Relaxed crystal structures

RuO3 (Pm-3m), relaxed in r2SCAN+rVV10:
{"group": "Pm-3m", "cell": {"a": 3.708}, "sites": [["Ru", "1a", 0, 0, 0], ["O", "3d", 0.5, 0, 0]]}

RuO3 (Ama2), relaxed in r2SCAN+rVV10:
{"group": "Ama2", "cell": {"a": 5.691, "b": 9.052, "c": 4.335}, "sites": [["Ru", "4b", 0.25, 0.1166, 0.5], ["O", "4a", 0, 0, 0.3761], ["O", "4b", 0.25, 0.2937, 0.3799], ["O", "4b", 0.25, 0.1087, 0.8954]]}

RuO3 (P-1), relaxed in r2SCAN+rVV10:
{"group": "P-1", "cell": {"a": 5.146, "b": 6.164, "c": 7.038, "alpha": 104.54, "beta": 108.94, "gamma": 106.23}, "sites": [["Ru", "2i", 0.0165, 0.2541, 0.0155], ["Ru", "2i", 0.4708, 0.7421, 0.5032], ["O", "2i", 0.1724, 0.2681, 0.8373], ["O", "2i", 0.2203, 0.1162, 0.194], ["O", "2i", 0.2498, 0.5909, 0.2009], ["O", "2i", 0.2816, 0.4707, 0.5408], ["O", "2i", 0.2851, 0.7823, 0.9277], ["O", "2i", 0.2935, 0.9468, 0.553]]}

Ru2O5 (C2/m), relaxed in r2SCAN+rVV10:
{"group": "C2/m", "cell": {"a": 16.323, "b": 3.022, "c": 6.443, "beta": 102.45}, "sites": [["Ru", "4i", 0.0986, 0, 0.8029], ["Ru", "4i", 0.6113, 0, 0.3083], ["O", "4i", 0.0951, 0, 0.1068], ["O", "4i", 0.1024, 0, 0.4979], ["O", "4i", 0.6713, 0, 0.8493], ["O", "4i", 0.5155, 0, 0.7507], ["O", "4i", 0.7162, 0, 0.3468]]}

RuO3 (P21/c), relaxed in r2SCAN+rVV10:
{"group": "P2_1/c", "cell": {"a": 7.316, "b": 4.362, "c": 5.443, "beta": 99.1}, "sites": [["Ru", "4e", 0.1954, -0.0092, 0.1818], ["O", "4e", 0.0587, 0.722, 0.3904], ["O", "4e", 0.2713, 0.2633, 0.9567], ["O", "4e", 0.3734, 0.7399, 0.214]]}

RuO3 (Immm), relaxed in r2SCAN+rVV10:
{"group": "Immm", "cell": {"a": 6.377, "b": 48.231, "c": 3.075}, "sites": [["Ru", "2a", 0, 0, 0], ["Ru", "2d", 0.5, 0, 0.5], ["Ru", "4h", 0, 0.4335, 0.5], ["Ru", "4h", 0, 0.0654, 0.5], ["Ru", "4g", 0, 0.1319, 0], ["Ru", "4g", 0, 0.3644, 0], ["O", "4e", 0.3035, 0, 0], ["O", "4h", 0, 0.0258, 0.5], ["O", "8n", 0.1965, 0.0657, 0], ["O", "4g", 0, 0.4598, 0], ["O", "4g", 0, 0.4074, 0], ["O", "8n", 0.3082, 0.1314, 0], ["O", "4h", 0, 0.105, 0.5], ["O", "4h", 0, 0.155, 0.5], ["O", "4g", 0, 0.3295, 0], ["O", "8n", 0.0946, 0.2057, 0], ["O", "8n", 0.0944, 0.2651, 0]]}

RuO4 (P-43n), no spin, relaxed in r2SCAN+rVV10:
{"group": "P-43n", "cell": {"a": 8.308}, "sites": [["Ru", "2a", 0, 0, 0], ["Ru", "6d", 0.25, 0, 0.5], ["O", "8e", 0.117, 0.117, 0.117], ["O", "24i", 0.3664, 0.1164, 0.382]]}

RuO3 (P21/c), relaxed in r2SCAN+rVV10:
{"group": "P2_1/c", "cell": {"a": 36.532, "b": 4.681, "c": 5.23, "beta": 98.21}, "sites": [["Ru", "4e", 0.0362, 0.9952, 0.7005], ["Ru", "4e", 0.1287, 0.5048, 0.2127], ["Ru", "4e", 0.201, 0.4953, 0.6138], ["Ru", "4e", 0.2935, 0.0029, 0.1285], ["Ru", "4e", 0.3682, 0.0034, 0.5244], ["O", "4e", 0.0161, 0.166, 0.3569], ["O", "4e", 0.0492, 0.8197, 1.0145], ["O", "4e", 0.0824, 0.1672, 0.7066], ["O", "4e", 0.1157, 0.6803, 0.8988], ["O", "4e", 0.1487, 0.3338, 0.5562], ["O", "4e", 0.1809, 0.6661, 0.2701], ["O", "4e", 0.214, 0.3193, 0.9274], ["O", "4e", 0.2472, 0.6685, 0.6201], ["O", "4e", 0.2805, 0.1807, 0.8139], ["O", "4e", 0.3137, 0.8343, 0.4667], ["O", "4e", 0.3454, 0.1667, 0.1871], ["O", "4e", 0.378, 0.828, 0.8445], ["O", "4e", 0.4078, 0.179, 0.5045], ["O", "4e", 0.4543, 0.641, 0.7129], ["O", "4e", 0.4758, 0.4453, 0.7286]]}

RuO3 (Cmcm), relaxed in r2SCAN+rVV10:
{"group": "Cmcm", "cell": {"a": 3.691, "b": 13.184, "c": 3.77}, "sites": [["Ru", "4c", 0, 0.1008, 0.25], ["O", "4c", 0, 0.2308, 0.25], ["O", "4c", 0, 0.5917, 0.25], ["O", "4c", 0, 0.937, 0.25]]}

RuO3 (P21), relaxed in r2SCAN+rVV10:
{"group": "P2_1", "cell": {"a": 4.71, "b": 4.942, "c": 5.035, "beta": 91.08}, "sites": [["Ru", "2a", 0.2483, 0, 0.0877], ["O", "2a", 0.0251, 0.3286, 0.1052], ["O", "2a", 0.2712, 0.9877, 0.4233], ["O", "2a", 0.4603, 0.6451, 0.0806]]}

RuO3 (P21), relaxed in HSE06+D3:
{"group": "P2_1", "cell": {"a": 5.001, "b": 4.714, "c": 4.891, "beta": 103.23}, "sites": [["Ru", "2a", 0.2674, 0, 0.0843], ["O", "2a", -0.0497, 0.2561, 0.1301], ["O", "2a", 0.3235, 0.9349, 0.4291], ["O", "2a", 0.6068, 0.8117, 0.0549]]}

RuO3 (P21/c), relaxed in HSE06+D3:
{"group": "P2_1/c", "cell": {"a": 7.419, "b": 4.432, "c": 5.416, "beta": 97.14}, "sites": [["Ru", "4e", 0.1889, 0.9893, 0.1777], ["O", "4e", 0.0594, 0.7126, 0.3847], ["O", "4e", 0.2596, 0.2691, 0.9494], ["O", "4e", 0.3647, 0.7552, 0.1889]]}

OsO3 (P21/c), relaxed in r2SCAN+rVV10:
{"group": "P2_1/c", "cell": {"a": 7.358, "b": 4.439, "c": 5.49, "beta": 98.48}, "sites": [["Os", "4e", 0.1946, -0.007, 0.1835], ["O", "4e", 0.0621, 0.7133, 0.3874], ["O", "4e", 0.2632, 0.2689, 0.9597], ["O", "4e", 0.3756, 0.7505, 0.2083]]}

OsO3 (P21/c), relaxed in r2SCAN+rVV10:
{"group": "P2_1/c", "cell": {"a": 36.786, "b": 4.698, "c": 5.305, "beta": 97.44}, "sites": [["Os", "4e", 0.0361, 0.9952, 0.6969], ["Os", "4e", 0.129, 0.5048, 0.2067], ["Os", "4e", 0.2013, 0.4953, 0.6005], ["Os", "4e", 0.2941, 0.0039, 0.1136], ["Os", "4e", 0.3686, 0.0032, 0.5024], ["O", "4e", 0.0159, 0.1678, 0.3591], ["O", "4e", 0.0486, 0.8153, 1.0064], ["O", "4e", 0.0826, 0.1639, 0.7018], ["O", "4e", 0.1165, 0.6847, 0.8972], ["O", "4e", 0.1492, 0.3321, 0.5443], ["O", "4e", 0.1811, 0.6679, 0.2627], ["O", "4e", 0.2138, 0.315, 0.9098], ["O", "4e", 0.2477, 0.6656, 0.6061], ["O", "4e", 0.2816, 0.1856, 0.8037], ["O", "4e", 0.3146, 0.8321, 0.4466], ["O", "4e", 0.3458, 0.1715, 0.1724], ["O", "4e", 0.3787, 0.8154, 0.8122], ["O", "4e", 0.4078, 0.1899, 0.488], ["O", "4e", 0.455, 0.6468, 0.6967], ["O", "4e", 0.4758, 0.4482, 0.7241]]}

RuO3 (P21212), relaxed in r2SCAN+rVV10:
{"group": "P2_12_12", "cell": {"a": 4.395, "b": 4.595, "c": 38.385}, "sites": [["Ru", "2a", 0, 0, 0.0498], ["Ru", "2a", 0, 0, 0.2485], ["Ru", "2a", 0, 0, 0.3336], ["Ru", "2a", 0, 0, 0.6267], ["Ru", "2a", 0, 0, 0.7082], ["Ru", "2a", 0, 0, 0.8505], ["Ru", "2b", 0, 0.5, 0.4395], ["Ru", "2b", 0, 0.5, 0.5215], ["O", "4c", 0.2153, 0.8262, 0.294], ["O", "4c", 0.2156, 0.219, 0.8755], ["O", "4c", 0.2183, 0.827, 0.6684], ["O", "4c", 0.2194, 0.3287, 0.4813], ["O", "4c", 0.2192, 0.2155, 0.0749], ["O", "4c", 0.2245, 0.7896, 0.0248], ["O", "4c", 0.2291, 0.7941, 0.8254], ["O", "4c", 0.2329, 0.8099, 0.3672], ["O", "4c", 0.2336, 0.3114, 0.5548], ["O", "4c", 0.2345, 0.8093, 0.7424], ["O", "4c", 0.2399, 0.8095, 0.2229], ["O", "4c", 0.2499, 0.8235, 0.5936]]}
